Relaxed structures: Zn0.6875Cd0.3125Se/Hg0.5625Mg0.4375S on Zn0.6875Cd0.3125Se(001)

Each layer is strained to the substrate's lattice, and an alloy is one quasirandom cell.

A superlattice of the two layers (Cd6Hg13Mg11S24Se24Zn18), relaxed in r2SCAN:
96
Lattice="8.1939 0 0 0 8.1939 0 0 0 34.7273" pbc="T T T"
Zn 8.174 4.124 0.747
Cd 4.109 8.178 0.732
Zn 8.17 8.184 0.699
Zn 4.114 4.124 0.77
Se 2.039 4.11 2.134
Se 6.152 4.123 2.189
Se 1.92 8.188 2.173
Se 6.266 8.179 2.227
Zn 2.005 2.057 3.508
Zn 6.181 2.059 3.547
Zn 2.007 6.144 3.542
Zn 6.188 6.146 3.614
Se 4.08 1.955 4.833
Se 4.07 6.252 4.889
Se 0.011 2.061 4.961
Se 0.033 6.139 5.021
Zn 0.027 0.029 6.376
Zn 4.065 0.032 6.355
Zn 0.026 4.073 6.373
Cd 4.053 4.081 6.38
Se 6.141 0.006 7.7
Se 2.047 0.116 7.817
Se 6.258 4.098 7.796
Se 1.918 3.99 7.914
Zn 1.997 2.036 9.394
Cd 6.197 2.026 9.397
Cd 1.997 6.174 9.375
Cd 6.21 6.174 9.387
Se 3.989 2.148 10.827
Se 4.101 6.041 10.938
Se 0.107 2.016 10.996
Se 0.009 6.169 11.109
Cd 4.082 0.03 12.38
Zn 0.026 4.067 12.404
Zn 4.076 4.065 12.367
Zn 0.029 0.025 12.466
Se 2.063 4.08 13.805
Se 6.137 4.06 13.756
Se 1.976 0.005 13.942
Se 6.231 0.022 13.891
Zn 6.145 2.075 15.239
Zn 2.061 6.107 15.227
Zn 6.15 6.109 15.17
Zn 2.059 2.076 15.257
Se 4.107 2.102 16.622
Se 8.193 2.072 16.598
Se 4.123 6.058 16.571
Se 8.183 6.122 16.55
Mg 4.109 4.097 18.232
Hg 4.113 8.153 18.199
Hg 8.185 8.179 18.234
Hg 8.155 4.119 18.283
S 6.045 4.085 19.727
S 2.126 4.195 19.652
S 2.057 8.146 19.755
S 6.143 8.173 19.803
Mg 6.149 2.052 21.097
Mg 2.05 6.134 21.141
Mg 6.138 6.108 21.117
Hg 2.071 2.109 21.157
S 4.101 6.036 22.482
S 8.185 6.03 22.471
S 4.207 2.122 22.579
S 8.111 2.125 22.558
Hg 4.128 8.143 23.926
Hg 8.162 8.146 23.931
Mg 4.123 4.109 24.002
Mg 8.177 4.105 24.001
S 2.055 4.09 25.308
S 6.147 4.206 25.388
S 2.054 8.181 25.425
S 6.14 8.134 25.52
Hg 2.067 2.072 26.901
Hg 6.121 2.113 26.875
Hg 2.076 6.102 26.924
Mg 6.132 6.131 26.909
S 8.125 6.152 28.317
S 8.188 2.05 28.398
S 4.183 6.051 28.39
S 4.098 2.102 28.469
Mg 4.104 4.103 29.877
Hg 8.149 4.127 29.889
Hg 4.118 8.148 29.877
Hg 8.172 8.173 29.896
S 2.1 4.197 31.278
S 6.062 4.1 31.362
S 2.049 8.123 31.403
S 6.143 8.185 31.482
Mg 6.162 2.087 32.747
Hg 2.032 2.11 32.773
Mg 2.024 6.108 32.795
Mg 6.152 6.101 32.774
S 4.095 6.017 34.105
S 8.116 2.072 34.242
S 4.182 2.185 34.179
S 8.178 6.13 34.177
